Relaxed point defects in HC2Si2 (P3m1)

Each is one defect in a periodic cell, named by the atoms that it adds and removes. Nearby atoms may have rearranged, and its site needn't be the most stable one. Unless it was free, the lattice is the bulk crystal's, which may come from another functional.

One Si vacancy (C48H24Si47, charge -2), loosely relaxed in r2SCAN+rVV10:
119
Lattice="9.2487 5.3397 0 0 10.6795 0 0 0 12.3939" pbc="T T T"
H 1.538 2.683 0.116
H 4.616 2.672 0.12
H 3.07 5.347 0.118
H 6.167 5.355 0.114
H 9.247 5.351 0.116
H 1.537 8.021 0.121
H 4.622 8.015 0.118
H 7.704 8.024 0.116
H 3.072 10.694 0.117
H 6.171 10.686 0.119
H 9.243 10.683 0.118
H 7.702 13.358 0.119
C 1.536 2.679 1.22
C 4.62 2.679 1.223
C 3.078 5.349 1.222
C 6.163 5.351 1.217
C 9.245 5.352 1.22
C 1.537 8.019 1.225
C 4.621 8.019 1.221
C 7.705 8.02 1.22
C 3.078 10.69 1.22
C 6.163 10.689 1.222
C 9.245 10.689 1.221
C 7.704 13.359 1.222
Si 3.078 1.789 1.803
Si 1.537 4.458 1.804
Si 4.623 4.46 1.798
Si 7.704 4.46 1.801
Si 3.081 7.128 1.802
Si 6.165 7.129 1.801
Si 9.246 7.131 1.805
Si 1.538 9.8 1.803
Si 4.621 9.799 1.798
Si 7.706 9.798 1.805
Si 6.163 12.468 1.802
Si 9.246 12.467 1.803
C 3.079 1.788 3.693
C 1.538 4.456 3.692
C 4.625 4.458 3.685
C 7.708 4.461 3.69
C 0 7.126 3.692
C 3.082 7.126 3.693
C 6.167 7.129 3.69
C 9.247 7.13 3.694
C 1.54 9.8 3.693
C 4.62 9.8 3.685
C 7.707 9.797 3.693
C 6.164 12.468 3.692
Si 1.538 0.902 4.333
Si 3.083 3.569 4.324
Si 6.167 3.57 4.319
Si 1.542 6.233 4.322
Si 4.629 6.236 4.319
Si 7.708 6.242 4.332
Si 0 8.907 4.318
Si 3.083 8.908 4.319
Si 6.164 8.91 4.323
Si 9.248 8.904 4.342
Si 4.622 11.577 4.321
Si 7.707 11.574 4.321
C 1.539 0.898 6.213
C 0 3.562 6.217
C 3.085 3.566 6.19
C 6.169 3.567 6.202
C 1.543 6.233 6.206
C 4.628 6.236 6.203
C 7.71 6.238 6.211
C 0.002 8.9 6.198
C 3.082 8.906 6.203
C 6.164 8.908 6.189
C 4.621 11.577 6.205
C 7.71 11.572 6.204
Si 0 0.006 6.841
Si 4.621 2.681 6.834
Si 0.003 5.33 6.843
Si 3.088 5.337 6.835
Si 6.174 5.351 6.834
Si 1.543 8.011 6.829
Si 4.632 8.019 6.833
Si 3.077 10.69 6.836
Si 6.166 10.679 6.834
Si 7.71 13.351 6.827
Si 1.536 2.675 6.913
Si 7.713 8.015 6.911
C 1.631 2.707 8.712
C 0.006 5.335 8.723
C 6.16 5.345 8.717
C 3.086 5.363 8.719
C 1.54 8.009 8.718
C 4.603 8.016 8.719
C 7.624 8.046 8.71
C -0.001 10.592 8.712
C 3.092 10.689 8.719
C 6.169 10.7 8.719
C 7.714 13.343 8.714
C 4.651 13.356 8.719
H 9.238 6.315 9.033
Si 3.056 1.816 9.313
Si 1.546 4.393 9.312
Si 7.695 4.447 9.316
Si 4.62 4.457 9.308
Si 0.004 7.105 9.31
Si 3.086 7.125 9.31
Si 6.199 7.153 9.308
Si 7.714 9.731 9.311
Si 1.557 9.793 9.32
Si 4.635 9.797 9.309
Si 6.173 12.463 9.309
H 1.568 4.509 10.815
H 4.621 4.454 10.81
H 0.002 7.133 10.811
H 3.07 7.136 10.813
H 6.093 7.109 10.812
H 1.583 9.769 10.821
H 4.633 9.793 10.811
H 7.692 9.839 10.814
H 3.167 12.448 10.816
H 6.186 12.474 10.811
H 7.669 15.099 10.818

One Si vacancy (C48H24Si47, charge -4), relaxed in r2SCAN+rVV10:
119
Lattice="9.2487 5.3397 0 0 10.6795 0 0 0 12.3939" pbc="T T T"
H 1.51 2.675 0.097
H 4.653 2.689 0.087
H 3.078 5.342 0.106
H 6.172 5.316 0.097
H 9.244 5.341 0.092
H 1.552 8.035 0.098
H 4.582 8.033 0.087
H 7.73 8.013 0.096
H 9.245 10.643 0.087
H 3.065 10.656 0.098
H 6.16 10.681 0.106
H 7.686 13.372 0.098
C 1.534 2.671 1.2
C 4.626 2.675 1.19
C 3.078 5.341 1.209
C 6.163 5.34 1.199
C 9.243 5.341 1.198
C 1.536 8.014 1.201
C 4.612 8.016 1.189
C 7.705 8.009 1.199
C 3.075 10.68 1.201
C 6.161 10.681 1.209
C 9.244 10.673 1.189
C 7.702 13.353 1.2
Si 3.082 1.783 1.779
Si 1.536 4.446 1.792
Si 4.626 4.452 1.791
Si 7.708 4.453 1.805
Si 3.075 7.125 1.792
Si 6.158 7.123 1.777
Si 9.245 7.115 1.805
Si 1.532 9.794 1.806
Si 4.614 9.792 1.792
Si 7.705 9.784 1.791
Si 6.166 12.464 1.792
Si 9.245 12.457 1.779
C 3.086 1.784 3.644
C 6.157 7.123 3.642
C 9.245 12.453 3.644
C 1.538 4.446 3.674
C 4.626 4.452 3.673
C 7.707 4.451 3.675
C 3.077 7.124 3.674
C 9.246 7.117 3.675
C 1.536 9.792 3.677
C 4.618 9.791 3.674
C 7.706 9.785 3.673
C 6.166 12.462 3.674
Si 3.085 3.551 4.306
Si 6.18 3.568 4.314
Si 1.53 6.233 4.307
Si 4.63 6.237 4.305
Si 3.066 8.909 4.314
Si 6.162 8.889 4.306
Si 9.248 8.881 4.313
Si 4.616 11.577 4.307
Si 7.716 11.571 4.306
Si 1.533 0.887 4.368
Si 7.712 6.226 4.367
Si 9.247 14.247 4.369
C 1.65 0.953 6.147
C 7.601 6.289 6.147
C 9.247 14.114 6.148
C 0.002 3.554 6.189
C 3.093 3.575 6.189
C 1.55 6.216 6.189
C 4.608 6.228 6.187
C 3.078 8.903 6.189
C 6.159 8.913 6.188
C 4.641 11.569 6.189
C 7.699 11.552 6.189
C 6.171 14.239 6.19
Si 1.538 2.605 6.787
Si 0.002 5.33 6.787
Si 3.085 5.339 6.778
Si 6.227 5.366 6.787
Si 7.715 7.942 6.787
Si 1.487 8.047 6.787
Si 4.62 8.012 6.786
Si 3.024 10.707 6.787
Si 6.168 10.677 6.778
Si 4.633 13.352 6.787
Si 7.762 13.384 6.786
C 1.542 2.66 8.696
C 0.001 5.334 8.694
C 3.084 5.338 8.673
C 6.177 5.34 8.696
C 1.536 8.013 8.698
C 4.623 8.01 8.692
C 7.711 7.999 8.696
C 3.077 10.681 8.697
C 6.168 10.679 8.672
C 4.63 13.351 8.695
C 7.714 13.353 8.696
Si 1.55 4.437 9.271
Si 4.634 4.46 9.271
Si 0.002 7.128 9.278
Si 3.072 7.118 9.272
Si 6.177 7.112 9.276
Si 4.62 9.798 9.272
Si 7.703 9.776 9.271
Si 3.076 12.453 9.278
Si 6.181 12.457 9.273
Si 0.003 1.796 9.421
Si 1.563 9.777 9.425
C 0.004 10.677 9.423
Si 7.694 15.118 9.421
H 0.001 2.386 10.823
H 1.579 4.482 10.773
H 4.58 4.464 10.772
H -0.001 7.098 10.784
H 3.099 7.073 10.773
H 6.15 7.128 10.782
H 2.071 9.485 10.828
H 4.671 9.799 10.773
H 7.674 9.821 10.772
H 6.157 12.409 10.774
H 3.1 12.468 10.784
H 7.181 14.823 10.823

One Si vacancy (C48H24Si47, charge +1, atomic moments summing to 0.5 μB), loosely relaxed in r2SCAN+rVV10:
119
Lattice="9.2487 5.3397 0 0 10.6795 0 0 0 12.3939" pbc="T T T"
H 4.612 2.68 0.084
H 3.065 5.319 0.082
H 6.159 5.338 0.09
H 1.531 8.013 0.088
H 4.635 7.995 0.089
H 3.09 10.67 0.09
H 6.166 10.675 0.089
H 9.24 10.694 0.089
H 7.704 13.377 0.084
H 1.203 2.473 0.235
H 0.009 0.452 0.253
H 8.213 7.725 0.362
C 1.663 2.74 1.192
C 4.617 2.679 1.186
C 3.077 5.323 1.183
C 6.155 5.338 1.192
C 1.535 8.005 1.191
C 4.625 7.994 1.192
C 7.635 8.063 1.221
C 0.012 10.572 1.191
C 3.092 10.667 1.192
C 6.16 10.679 1.192
C 9.236 10.698 1.191
C 7.698 13.361 1.186
Si 4.616 4.448 1.785
Si 1.497 4.485 1.807
Si 7.68 4.462 1.79
Si 3.069 7.12 1.781
Si 6.16 7.101 1.788
Si 1.566 9.786 1.786
Si 4.628 9.778 1.78
Si 7.709 9.814 1.784
Si 3.095 12.416 1.802
Si 6.155 12.454 1.78
Si 9.239 12.475 1.778
C 7.697 4.448 3.671
C 1.539 4.462 3.682
C 4.618 4.45 3.672
C 3.079 7.119 3.669
C 6.154 7.119 3.673
C 1.546 9.781 3.67
C 4.623 9.786 3.67
C 7.698 9.803 3.671
C 3.09 12.459 3.678
C 6.16 12.463 3.668
C 9.242 12.466 3.669
C 0.003 1.786 3.812
Si 3.082 3.563 4.299
Si 6.159 3.558 4.298
Si 1.536 6.245 4.3
Si 4.617 6.229 4.299
Si 7.682 6.22 4.275
Si 3.086 8.895 4.298
Si 6.163 8.9 4.297
Si 9.239 8.932 4.279
Si 1.562 11.552 4.277
Si 4.631 11.563 4.3
Si 7.702 11.579 4.297
Si 9.246 14.242 4.294
C 1.54 0.891 6.183
C 3.079 3.56 6.187
C 6.161 3.56 6.187
C 1.538 6.233 6.188
C 4.62 6.229 6.188
C 7.708 6.233 6.181
C 3.083 8.898 6.187
C 6.164 8.9 6.185
C 9.246 8.9 6.184
C 4.624 11.569 6.188
C 7.704 11.574 6.186
C 9.246 14.241 6.183
Si 1.539 2.67 6.8
Si 4.622 2.669 6.809
Si 3.079 5.341 6.809
Si 6.161 5.339 6.804
Si 9.248 5.34 6.8
Si 1.54 8.013 6.808
Si 4.624 8.009 6.81
Si 7.705 8.011 6.802
Si 3.086 10.676 6.805
Si 6.166 10.679 6.809
Si 9.245 10.686 6.805
Si 7.706 13.353 6.808
C -0.001 0.001 8.695
C 1.54 2.67 8.695
C 4.622 2.67 8.703
C 3.081 5.339 8.703
C 6.167 5.341 8.698
C 1.54 8.01 8.702
C 4.624 8.009 8.704
C 7.707 8.009 8.697
C 3.081 10.679 8.699
C 6.165 10.679 8.703
C 9.247 10.679 8.699
C 7.706 13.351 8.702
Si 0 1.779 9.294
Si 3.08 1.779 9.302
Si 1.539 4.448 9.302
Si 4.625 4.45 9.304
Si 7.709 4.452 9.304
Si -0.001 7.12 9.306
Si 3.082 7.12 9.307
Si 6.168 7.12 9.305
Si 1.54 9.791 9.304
Si 4.623 9.789 9.306
Si 7.707 9.788 9.305
Si 6.166 12.459 9.307
H 0.006 1.784 10.793
H 3.069 1.782 10.802
H 1.535 4.436 10.803
H 4.632 4.452 10.802
H 7.715 4.461 10.803
H -0.001 7.112 10.803
H 3.08 7.119 10.805
H 6.179 7.123 10.804
H 1.534 9.799 10.802
H 4.615 9.792 10.804
H 7.709 9.777 10.804
H 6.161 12.459 10.804

One Si vacancy (C48H24Si47, charge -3, atomic moments summing to 0.5 μB), loosely relaxed in r2SCAN+rVV10:
119
Lattice="9.2487 5.3397 0 0 10.6795 0 0 0 12.3939" pbc="T T T"
H 1.512 2.676 0.097
H 4.644 2.687 0.092
H 3.079 5.339 0.106
H 6.166 5.32 0.097
H 9.237 5.345 0.085
H 1.55 8.022 0.091
H 4.587 8.029 0.085
H 7.723 8.018 0.097
H 3.075 10.663 0.091
H 6.163 10.682 0.106
H 9.242 10.651 0.09
H 7.686 13.369 0.097
C 1.533 2.671 1.2
C 4.623 2.675 1.195
C 3.077 5.341 1.209
C 6.16 5.341 1.2
C 9.241 5.343 1.191
C 1.535 8.011 1.193
C 4.612 8.015 1.187
C 7.701 8.012 1.199
C 3.077 10.682 1.194
C 6.161 10.682 1.209
C 9.243 10.676 1.193
C 7.7 13.354 1.2
Si 3.079 1.782 1.773
Si 1.535 4.447 1.787
Si 4.624 4.452 1.789
Si 7.705 4.456 1.795
Si 3.076 7.124 1.784
Si 6.156 7.124 1.775
Si 9.241 7.117 1.794
Si 1.534 9.792 1.78
Si 4.616 9.792 1.784
Si 7.704 9.787 1.788
Si 6.164 12.465 1.788
Si 9.243 12.459 1.772
C 6.157 7.124 3.645
C 9.246 12.457 3.648
C 3.083 1.781 3.65
C 1.537 4.449 3.674
C 4.623 4.449 3.675
C 7.707 4.455 3.672
C 3.078 7.12 3.671
C 9.242 7.118 3.672
C 1.541 9.787 3.658
C 4.62 9.791 3.671
C 7.705 9.79 3.675
C 6.164 12.463 3.674
Si 3.08 3.552 4.3
Si 6.177 3.569 4.309
Si 1.533 6.233 4.301
Si 4.631 6.234 4.304
Si 0.002 8.914 4.325
Si 3.075 8.902 4.3
Si 6.164 8.89 4.304
Si 9.245 8.886 4.308
Si 1.526 11.557 4.317
Si 4.618 11.573 4.3
Si 7.713 11.576 4.301
Si 7.706 6.23 4.365
C 0.024 8.774 6.131
C 1.669 11.618 6.127
C 3.079 3.553 6.186
C 6.17 3.565 6.19
C 1.546 6.219 6.187
C 4.609 6.219 6.189
C 7.618 6.284 6.153
C 3.089 8.893 6.184
C 6.164 8.917 6.189
C 9.243 8.895 6.189
C 4.631 11.571 6.186
C 7.707 11.576 6.187
Si 1.515 2.622 6.806
Si -0.001 5.334 6.794
Si 3.082 5.333 6.784
Si 6.228 5.371 6.794
Si 7.709 7.943 6.795
Si 1.523 8.035 6.801
Si 4.63 8.005 6.792
Si 3.053 10.675 6.803
Si 6.167 10.682 6.784
Si 4.632 13.352 6.795
Si 7.744 13.397 6.803
C 1.536 2.654 8.699
C 0 5.335 8.697
C 3.082 5.334 8.674
C 6.175 5.342 8.701
C 1.539 8.013 8.698
C 4.623 8.009 8.696
C 7.708 8.001 8.701
C 3.076 10.678 8.698
C 6.168 10.683 8.674
C 4.628 13.35 8.698
C 7.718 13.361 8.698
Si 1.547 4.435 9.279
Si 4.633 4.46 9.28
Si 0.003 7.128 9.284
Si 3.075 7.115 9.28
Si 6.176 7.113 9.287
Si 4.623 9.797 9.28
Si 7.702 9.777 9.28
Si 3.077 12.451 9.285
Si 6.182 12.461 9.28
Si 7.69 4.443 9.432
Si 9.244 7.138 9.434
Si 1.562 9.776 9.433
C 0.004 10.677 9.407
H 0.001 2.377 10.836
H 7.191 4.151 10.835
H 1.579 4.467 10.779
H 4.577 4.463 10.779
H 0.001 7.109 10.788
H 3.092 7.069 10.779
H 6.151 7.127 10.793
H 2.068 9.485 10.834
H 4.67 9.807 10.779
H 7.671 9.823 10.779
H 6.167 12.417 10.779
H 3.091 12.461 10.788

One C vacancy (C47H24Si48, charge -2), loosely relaxed in r2SCAN+rVV10:
119
Lattice="9.2487 5.3397 0 0 10.6795 0 0 0 12.3939" pbc="T T T"
H -0.001 0 0.119
H 1.531 2.66 0.117
H 4.616 2.669 0.117
H 3.082 5.341 0.116
H 6.18 5.339 0.116
H 1.534 8.025 0.116
H 4.63 8.006 0.115
H 7.714 7.999 0.116
H 3.066 10.679 0.117
H 6.164 10.679 0.116
H 9.246 10.687 0.117
H 7.712 13.365 0.116
C -0.001 0.001 1.224
C 1.537 2.668 1.22
C 4.62 2.67 1.22
C 3.082 5.341 1.219
C 6.169 5.339 1.22
C 1.539 8.016 1.22
C 4.627 8.008 1.219
C 7.71 8.007 1.22
C 3.077 10.678 1.22
C 6.165 10.68 1.219
C 9.247 10.683 1.22
C 7.707 13.355 1.22
Si 0 1.776 1.814
Si 3.079 1.778 1.806
Si 1.54 4.449 1.798
Si 4.627 4.451 1.798
Si 7.711 4.453 1.814
Si 0 7.125 1.806
Si 3.082 7.123 1.798
Si 6.17 7.118 1.806
Si 1.538 9.792 1.816
Si 4.622 9.789 1.797
Si 7.708 9.787 1.799
Si 6.167 12.462 1.797
C 0.002 1.775 3.701
C 3.079 1.777 3.692
C 1.541 4.446 3.685
C 4.629 4.451 3.686
C 7.713 4.453 3.7
C 0 7.127 3.692
C 3.081 7.122 3.686
C 6.173 7.115 3.694
C 1.537 9.793 3.703
C 4.622 9.79 3.685
C 7.708 9.786 3.686
C 6.169 12.462 3.685
Si 0.002 3.551 4.321
Si 3.088 3.558 4.312
Si 1.539 6.228 4.311
Si 4.627 6.234 4.312
Si 3.077 8.903 4.321
Si 6.164 8.896 4.312
Si 4.626 11.572 4.312
Si 7.712 11.567 4.312
Si 6.176 14.243 4.321
Si 1.533 0.885 4.364
Si 7.723 6.222 4.366
Si 0.001 8.912 4.365
C 1.541 0.891 6.233
C 0.002 3.554 6.206
C 3.095 3.569 6.192
C 1.543 6.218 6.19
C 4.616 6.234 6.192
C 7.718 6.223 6.236
C 3.078 8.902 6.208
C 6.157 8.904 6.191
C 4.636 11.574 6.191
C 7.706 11.555 6.192
C 6.172 14.241 6.206
C 9.247 14.243 6.235
Si 1.558 2.658 6.819
Si 0.002 5.332 6.816
Si 3.086 5.341 6.818
Si 6.175 5.354 6.818
Si 1.524 8.005 6.819
Si 4.621 8.011 6.818
Si 7.699 7.995 6.818
Si 3.079 10.696 6.819
Si 6.167 10.676 6.817
Si 7.726 13.343 6.819
Si 4.633 13.352 6.815
Si 0.007 10.68 7.25
C 1.592 2.723 8.711
C 0.001 5.334 8.709
C 3.085 5.343 8.708
C 6.104 5.35 8.707
C 1.56 7.947 8.709
C 4.625 8.009 8.712
C 7.667 8.056 8.706
C 3.148 10.696 8.71
C 6.165 10.676 8.708
C 7.685 13.28 8.711
C 4.63 13.351 8.708
Si 0.008 1.742 9.002
Si 1.504 9.812 8.995
Si 7.742 15.141 9.01
Si 4.615 4.447 9.313
Si 1.549 4.465 9.315
Si 0.002 7.114 9.308
Si 3.092 7.11 9.315
Si 6.169 7.118 9.308
Si 4.639 9.786 9.316
Si 7.705 9.797 9.312
Si 6.156 12.446 9.315
Si 3.09 12.462 9.31
H 0.002 1.318 10.439
H 1.121 10.031 10.425
H 8.092 15.347 10.451
H 4.592 4.424 10.814
H 1.537 4.501 10.817
H 0.002 7.101 10.809
H 3.118 7.103 10.817
H 6.161 7.123 10.808
H 4.658 9.765 10.818
H 7.713 9.827 10.813
H 6.121 12.438 10.817
H 3.104 12.468 10.81

One C vacancy (C47H24Si48, charge +1, atomic moments summing to 0.5 μB), relaxed in r2SCAN+rVV10:
119
Lattice="9.2487 5.3397 0 0 10.6795 0 0 0 12.3939" pbc="T T T"
H 1.479 2.62 0.08
H 4.607 2.68 0.084
H 3.073 5.316 0.082
H 6.133 5.345 0.078
H 1.562 7.991 0.076
H 4.614 8.015 0.087
H 7.685 8.042 0.078
H 3.101 10.671 0.075
H 6.176 10.705 0.082
H 9.231 10.69 0.084
H 7.719 13.428 0.081
C 1.493 2.606 1.182
C 4.61 2.677 1.188
C 3.063 5.313 1.185
C 6.124 5.37 1.179
C 1.555 7.977 1.178
C 4.608 8.019 1.19
C 7.657 8.04 1.179
C 3.108 10.684 1.177
C 6.174 10.715 1.185
C 9.235 10.689 1.188
C 7.74 13.424 1.183
H 0.379 10.426 1.297
Si 1.513 4.438 1.77
Si 4.595 4.443 1.777
Si 7.6 4.488 1.829
Si 0.006 7.13 1.771
Si 3.087 7.096 1.772
Si 6.134 7.14 1.776
Si 9.157 7.204 1.831
Si 1.659 9.715 1.792
Si 4.643 9.799 1.771
Si 7.696 9.823 1.777
Si 3.075 12.45 1.77
Si 6.162 12.492 1.77
C 3.079 1.78 3.659
C 1.533 4.444 3.66
C 4.621 4.45 3.666
C 7.713 4.467 3.679
C 3.083 7.115 3.663
C 6.16 7.124 3.666
C 9.237 7.112 3.681
C 1.551 9.785 3.663
C 4.628 9.793 3.663
C 7.705 9.795 3.667
C 6.168 12.472 3.661
C 9.247 12.464 3.66
Si 3.078 3.559 4.29
Si 6.155 3.56 4.3
Si 1.541 6.229 4.287
Si 4.622 6.229 4.295
Si 7.692 6.241 4.312
Si 0.009 8.896 4.289
Si 3.098 8.892 4.297
Si 6.166 8.905 4.295
Si 9.245 8.913 4.3
Si 1.549 11.566 4.288
Si 4.625 11.573 4.286
Si 7.707 11.577 4.291
C 1.541 0.89 6.176
C 3.081 3.56 6.18
C 6.167 3.564 6.186
C 1.54 6.23 6.178
C 4.625 6.23 6.185
C 7.704 6.233 6.193
C 0.002 8.903 6.177
C 3.087 8.898 6.183
C 6.167 8.901 6.185
C 9.247 8.9 6.186
C 4.625 11.573 6.178
C 7.707 11.574 6.181
Si 0.002 0.001 6.804
Si 1.542 2.669 6.803
Si 4.623 2.671 6.803
Si 0 5.343 6.804
Si 3.082 5.34 6.803
Si 6.165 5.342 6.812
Si 1.544 8.01 6.801
Si 4.628 8.009 6.808
Si 7.706 8.012 6.812
Si 3.085 10.68 6.801
Si 6.167 10.682 6.803
Si 7.71 13.352 6.804
C 1.542 2.669 8.697
C 4.626 2.671 8.697
C 0.001 5.341 8.697
C 3.083 5.339 8.697
C 6.167 5.34 8.705
C 1.543 8.01 8.695
C 4.627 8.01 8.702
C 7.709 8.011 8.705
C 0.003 10.68 8.697
C 3.085 10.68 8.694
C 6.167 10.682 8.697
C 7.71 13.352 8.698
Si 0.003 1.778 9.306
Si 1.543 4.449 9.301
Si 4.625 4.449 9.304
Si 0.004 7.121 9.302
Si 3.085 7.119 9.302
Si 6.168 7.12 9.309
Si 1.545 9.79 9.302
Si 4.627 9.791 9.302
Si 7.709 9.792 9.304
Si 3.085 12.459 9.301
Si 6.169 12.461 9.302
Si 7.713 15.131 9.307
H 0.003 1.768 10.807
H 1.54 4.447 10.8
H 4.619 4.445 10.802
H 0.004 7.12 10.8
H 3.082 7.117 10.8
H 6.167 7.121 10.807
H 1.543 9.79 10.802
H 4.626 9.794 10.8
H 7.709 9.799 10.802
H 3.086 12.459 10.799
H 6.168 12.465 10.8
H 7.72 15.136 10.807

One C vacancy (C47H24Si48, charge -1, atomic moments summing to 0.4 μB), loosely relaxed in r2SCAN+rVV10:
119
Lattice="9.2487 5.3397 0 0 10.6795 0 0 0 12.3939" pbc="T T T"
H 1.536 2.656 0.112
H 4.626 2.672 0.11
H 3.089 5.338 0.111
H 6.176 5.345 0.118
H 1.545 8.012 0.11
H 4.65 7.994 0.122
H 7.708 7.998 0.118
H 0.002 10.679 0.116
H 3.083 10.675 0.11
H 6.17 10.676 0.111
H 9.247 10.678 0.11
H 7.716 13.361 0.112
C 1.543 2.663 1.215
C 0.004 5.337 1.213
C 3.088 5.336 1.214
C 6.173 5.337 1.222
C 1.548 8.009 1.214
C 4.637 8.002 1.225
C 7.713 8.005 1.222
C 0.005 10.677 1.221
C 3.087 10.674 1.214
C 6.171 10.678 1.214
C 4.629 13.348 1.213
C 7.714 13.351 1.216
Si 0.004 1.775 1.804
Si 1.546 4.444 1.789
Si 4.631 4.447 1.794
Si 0.007 7.117 1.793
Si 3.091 7.116 1.793
Si 6.18 7.112 1.813
Si 1.546 9.787 1.8
Si 4.632 9.785 1.792
Si 7.714 9.786 1.795
Si 3.089 12.455 1.792
Si 6.174 12.459 1.789
Si 7.714 15.129 1.804
C 0.008 1.773 3.696
C 1.547 4.439 3.681
C 4.632 4.447 3.687
C 0.01 7.116 3.683
C 3.09 7.116 3.684
C 6.187 7.108 3.71
C 1.545 9.788 3.692
C 4.631 9.786 3.684
C 7.714 9.785 3.687
C 3.092 12.453 3.683
C 6.178 12.46 3.681
C 7.718 15.127 3.696
Si 0.007 3.552 4.313
Si 3.092 3.553 4.307
Si 1.549 6.219 4.301
Si 4.633 6.227 4.312
Si 0.005 8.898 4.328
Si 3.088 8.897 4.308
Si 6.173 8.894 4.312
Si 1.546 11.567 4.327
Si 4.638 11.569 4.301
Si 7.718 11.566 4.307
Si 6.177 14.238 4.314
Si 7.74 6.211 4.362
C 1.564 0.904 6.202
C 0.003 3.554 6.204
C 3.094 3.56 6.197
C 1.551 6.208 6.185
C 4.628 6.23 6.198
C 3.083 8.9 6.199
C 6.167 8.897 6.198
C 4.648 11.573 6.185
C 7.713 11.561 6.198
C 6.173 14.24 6.204
C 9.248 14.216 6.203
C 7.761 6.198 6.269
Si 1.553 2.663 6.816
Si 0.005 5.332 6.817
Si 3.091 5.333 6.819
Si 6.178 5.346 6.823
Si 1.539 7.986 6.804
Si 4.625 8.009 6.816
Si 7.708 7.996 6.823
Si 3.103 10.694 6.804
Si 6.177 10.676 6.819
Si 4.634 13.35 6.817
Si 7.719 13.344 6.816
Si 0.118 10.615 7.069
C 1.541 2.674 8.71
C 4.619 2.674 8.713
C 3.073 5.334 8.714
C 6.105 5.357 8.708
C 1.555 7.957 8.696
C 4.613 8.016 8.71
C 7.662 8.054 8.708
C 3.136 10.695 8.696
C 6.166 10.691 8.714
C 9.242 10.683 8.713
C 7.703 13.349 8.711
Si 1.48 9.824 8.906
Si 7.705 4.519 9.186
Si 9.188 7.083 9.177
Si 1.528 4.447 9.318
Si 4.608 4.448 9.318
Si 0.002 7.129 9.309
Si 3.082 7.113 9.317
Si 6.148 7.13 9.307
Si 4.63 9.794 9.318
Si 7.701 9.805 9.318
Si 3.076 12.453 9.309
Si 6.161 12.472 9.318
H 0.962 10.122 10.278
H 7.893 4.616 10.67
H 9.199 6.858 10.658
H 4.606 4.44 10.817
H 1.529 4.455 10.817
H 0.004 7.119 10.807
H 3.105 7.11 10.817
H 6.155 7.127 10.807
H 4.644 9.774 10.818
H 7.706 9.81 10.817
H 3.086 12.458 10.807
H 6.154 12.466 10.817

One interstitial Si atom (C48H24Si49, charge +4), loosely relaxed in r2SCAN+rVV10:
121
Lattice="9.2487 5.3397 0 0 10.6795 0 0 0 12.3939" pbc="T T T"
H 4.706 2.719 0.042
H 1.539 7.916 0.042
H 7.619 8.06 0.046
H 1.539 3.183 0.063
H 3.078 5.333 0.07
H 6.164 5.35 0.069
H 4.614 8.012 0.07
H 3.51 10.422 0.054
H 6.16 10.685 0.071
H 9.239 10.674 0.07
H 7.712 13.354 0.068
H 8.812 15.763 0.056
C 0.083 0.053 0.989
C 1.536 2.577 0.995
C 2.992 10.73 0.987
C 4.667 2.699 1.145
C 1.537 7.958 1.145
C 7.655 8.039 1.149
C 3.084 5.316 1.173
C 6.178 5.362 1.173
C 4.595 8.018 1.174
C 6.144 10.7 1.174
C 9.236 10.657 1.174
C 7.729 13.359 1.172
Si 3.172 1.833 1.731
Si 9.153 7.174 1.734
Si 1.539 9.687 1.729
Si 7.651 4.422 1.791
Si 1.537 4.513 1.794
Si 4.639 4.463 1.769
Si 3.079 7.098 1.77
Si 6.143 7.132 1.772
Si 4.676 9.76 1.791
Si 7.686 9.802 1.773
Si 9.246 12.44 1.769
Si 6.183 12.472 1.769
C 3.082 1.781 3.603
C 9.245 7.121 3.606
C 1.539 9.788 3.602
C 1.538 4.433 3.656
C 4.629 4.452 3.655
C 7.72 4.46 3.653
C -0.001 7.113 3.655
C 3.079 7.113 3.656
C 6.158 7.125 3.658
C 4.607 9.799 3.653
C 7.698 9.792 3.659
C 6.169 12.465 3.656
Si 1.54 0.889 4.233
Si 3.094 3.564 4.276
Si 6.159 3.557 4.292
Si 1.54 6.236 4.293
Si 4.623 6.229 4.293
Si 7.696 6.238 4.277
Si 0.002 8.886 4.275
Si 3.078 8.886 4.275
Si 6.17 8.896 4.294
Si 9.235 8.903 4.278
Si 4.634 11.578 4.276
Si 7.706 11.57 4.293
C 1.541 0.889 6.146
C 3.085 3.555 6.177
C 6.166 3.56 6.191
C 1.54 6.228 6.192
C 4.623 6.228 6.183
C 7.708 6.233 6.177
C 0.004 8.897 6.175
C 3.078 8.897 6.175
C 6.163 8.9 6.192
C 9.244 8.896 6.179
C 4.622 11.573 6.176
C 7.707 11.569 6.183
Si 1.542 2.67 6.758
Si 3.086 5.343 6.807
Si 6.16 5.34 6.807
Si 1.541 8.012 6.809
Si 4.625 8.003 6.807
Si 7.71 8.006 6.807
Si 3.085 10.676 6.76
Si 6.171 10.68 6.807
Si 9.245 10.683 6.808
Si 4.622 13.347 6.807
Si 7.706 13.343 6.807
Si 9.247 16.015 6.759
C 1.542 2.668 8.714
C 0.001 5.34 8.707
C 3.082 5.339 8.706
C 6.164 5.336 8.706
C 4.628 8.007 8.705
C 0 10.676 8.707
C 3.084 10.676 8.708
C 6.169 10.676 8.705
C 7.705 13.347 8.705
C 1.542 8.021 8.756
C 7.72 8.001 8.76
C 4.612 13.34 8.761
Si 0.019 1.764 9.225
Si 1.543 9.806 9.248
Si 3.068 12.444 9.232
Si 1.543 4.471 9.309
Si 4.621 4.463 9.333
Si 3.099 7.114 9.33
Si 6.155 7.106 9.332
Si 4.645 9.776 9.306
Si 7.713 9.804 9.332
Si 6.179 12.446 9.332
Si 9.236 12.454 9.331
Si 7.689 15.116 9.306
H 1.543 4.431 10.811
H 4.627 4.482 10.83
H 3.111 7.1 10.828
H 6.135 7.105 10.829
H 4.61 9.796 10.809
H 7.703 9.821 10.829
H 6.198 12.443 10.829
H 9.221 12.441 10.829
H 7.726 15.136 10.809
H 0.396 1.54 10.942
H 1.539 10.181 10.905
H 2.69 12.226 10.94
Si 1.536 0.911 12.209
